Relaxed surfaces of Sr2Zn3Ge (Fmmm)

Miller indices refer to the conventional cell with roughly a = 8.7 Å, b = 15.1 Å, c = 9.0 Å. A slab's termination, or an adsorbate's site, needn't be the most stable one. Unless it was free, the lattice is the bulk crystal's, which may come from another functional.

A (012) slab (12 Ge, 24 Sr and 36 Zn atoms), relaxed in r2SCAN+rVV10 with the first 28 atoms held:
72
Lattice="8.9159 0 0 -4.458 15.8326 0 0 0 27.4164" pbc="T T F"
Zn 0 14.847 11.483
Ge 4.458 14.795 11.468
Sr -2.229 8.122 11.817
Sr 2.229 8.122 11.817
Zn 0 1.397 12.151
Ge 4.458 1.448 12.165
Zn 2.27 2.659 12.505
Zn 6.646 2.659 12.505
Sr 0 11.814 12.764
Sr 4.458 11.768 12.928
Zn 2.27 5.091 13.187
Zn 6.646 5.091 13.187
Ge 4.458 6.301 13.527
Zn 0 6.353 13.541
Sr -2.229 15.461 13.875
Sr 2.229 15.461 13.875
Zn 4.458 8.736 14.209
Ge 0 8.787 14.224
Zn -2.188 9.997 14.563
Zn 2.188 9.997 14.563
Sr 0 3.32 14.823
Sr 4.458 3.275 14.986
Zn -2.188 12.43 15.246
Zn 2.188 12.43 15.246
Ge 0 13.64 15.585
Zn 4.458 13.692 15.6
Sr 2.229 6.967 15.934
Sr 6.687 6.967 15.934
Sr -2.232 9.105 7.844
Sr 2.232 9.105 7.844
Zn 4.458 3.285 7.978
Ge 0 2.4 8.414
Zn 1.983 3.781 8.446
Zn 6.933 3.781 8.446
Sr 4.458 12.937 8.822
Sr 0 12.831 8.911
Zn 2.238 6.178 9.161
Zn 6.678 6.178 9.161
Ge 0 7.363 9.383
Zn 4.458 7.388 9.387
Sr 2.23 0.777 9.793
Sr 6.686 0.777 9.793
Zn 0 9.869 10.005
Ge 4.458 9.902 10.048
Zn -2.249 11.126 10.398
Zn 2.249 11.126 10.398
Sr 4.458 4.485 10.765
Sr 0 4.445 10.947
Zn -2.246 13.597 11.093
Zn 2.246 13.597 11.093
Ge 0 0.331 16.271
Zn 4.458 0.256 16.34
Zn 2.214 1.497 16.709
Zn 6.702 1.497 16.709
Sr 4.458 10.637 16.788
Sr 0 10.568 16.997
Zn 2.196 4.016 17.338
Zn 6.72 4.016 17.338
Ge 0 5.159 17.533
Zn 4.458 5.313 17.671
Sr -2.233 14.33 17.969
Sr 2.233 14.33 17.969
Ge 4.458 7.711 18.193
Zn 0 7.555 18.301
Zn -2.285 8.839 18.628
Zn 2.285 8.839 18.628
Sr 4.458 2.347 18.791
Sr 0 2.26 18.899
Zn -2.414 11.335 19.252
Zn 2.414 11.335 19.252
Ge 4.458 12.629 19.302
Zn 0 12.038 19.662

A (112) slab (12 Ge, 24 Sr and 36 Zn atoms), relaxed in r2SCAN+rVV10 with the first 28 atoms held:
72
Lattice="8.8301 0 0 0.1725 17.6084 0 0 0 26.6129" pbc="T T F"
Sr 6.666 8.555 11.438
Sr 6.752 17.318 11.363
Sr 2.337 17.359 11.438
Sr 2.251 8.596 11.512
Zn 2.306 11.864 12.045
Zn 2.222 3.017 12.069
Zn 6.594 2.998 12.08
Ge 6.677 11.845 12.056
Ge 4.404 1.901 12.689
Zn 8.774 1.883 12.699
Zn 4.487 10.749 12.665
Zn 8.859 10.729 12.675
Sr 8.83 5.15 13.232
Sr 4.415 5.191 13.306
Sr 8.916 13.995 13.306
Sr 4.501 14.037 13.381
Zn 8.844 8.438 13.948
Zn 4.472 8.457 13.938
Zn 4.557 17.304 13.914
Ge 8.927 17.285 13.924
Zn 2.28 16.17 14.544
Zn 6.738 16.189 14.533
Zn 2.195 7.323 14.568
Ge 6.655 7.342 14.557
Sr 2.251 10.59 15.101
Sr 2.164 1.827 15.175
Sr 6.579 1.869 15.25
Sr 6.666 10.632 15.175
Sr 6.74 15.418 7.806
Sr 2.315 15.455 7.75
Zn 2.241 9.338 8.428
Zn 6.717 9.277 8.365
Ge 2.157 0.992 8.469
Zn 6.596 0.925 8.577
Zn 4.472 17.476 8.837
Zn 4.47 8.53 8.918
Zn 0.193 17.491 8.873
Ge 8.895 8.652 9.082
Sr 4.309 3.139 9.507
Sr 4.514 11.771 9.516
Sr 0.06 3.156 9.631
Sr 8.888 11.824 9.605
Zn 4.532 15.089 10.042
Zn 8.934 15.082 10.037
Zn 8.864 6.457 10.137
Ge 4.424 6.443 10.239
Zn 6.586 5.26 10.737
Ge 2.322 14.016 10.687
Zn 6.698 13.989 10.72
Zn 2.246 5.341 10.855
Zn 2.256 13.846 15.758
Ge 2.18 5.17 15.926
Zn 6.634 5.198 15.893
Zn 6.746 13.927 15.876
Ge 8.907 12.743 16.374
Zn 4.468 12.729 16.476
Zn 4.397 4.104 16.576
Zn 8.799 4.098 16.571
Sr 4.443 7.362 17.008
Sr 4.442 16.031 16.982
Sr 8.817 7.415 17.097
Sr 0.193 16.048 17.106
Ge 4.436 10.534 17.531
Zn 4.308 1.695 17.74
Zn 8.862 10.656 17.695
Zn 0.029 1.71 17.776
Zn 6.562 0.653 18.036
Ge 2.171 0.586 18.144
Zn 2.26 9.849 18.185
Zn 6.615 9.909 18.248
Sr 6.591 3.769 18.806
Sr 2.186 3.732 18.863
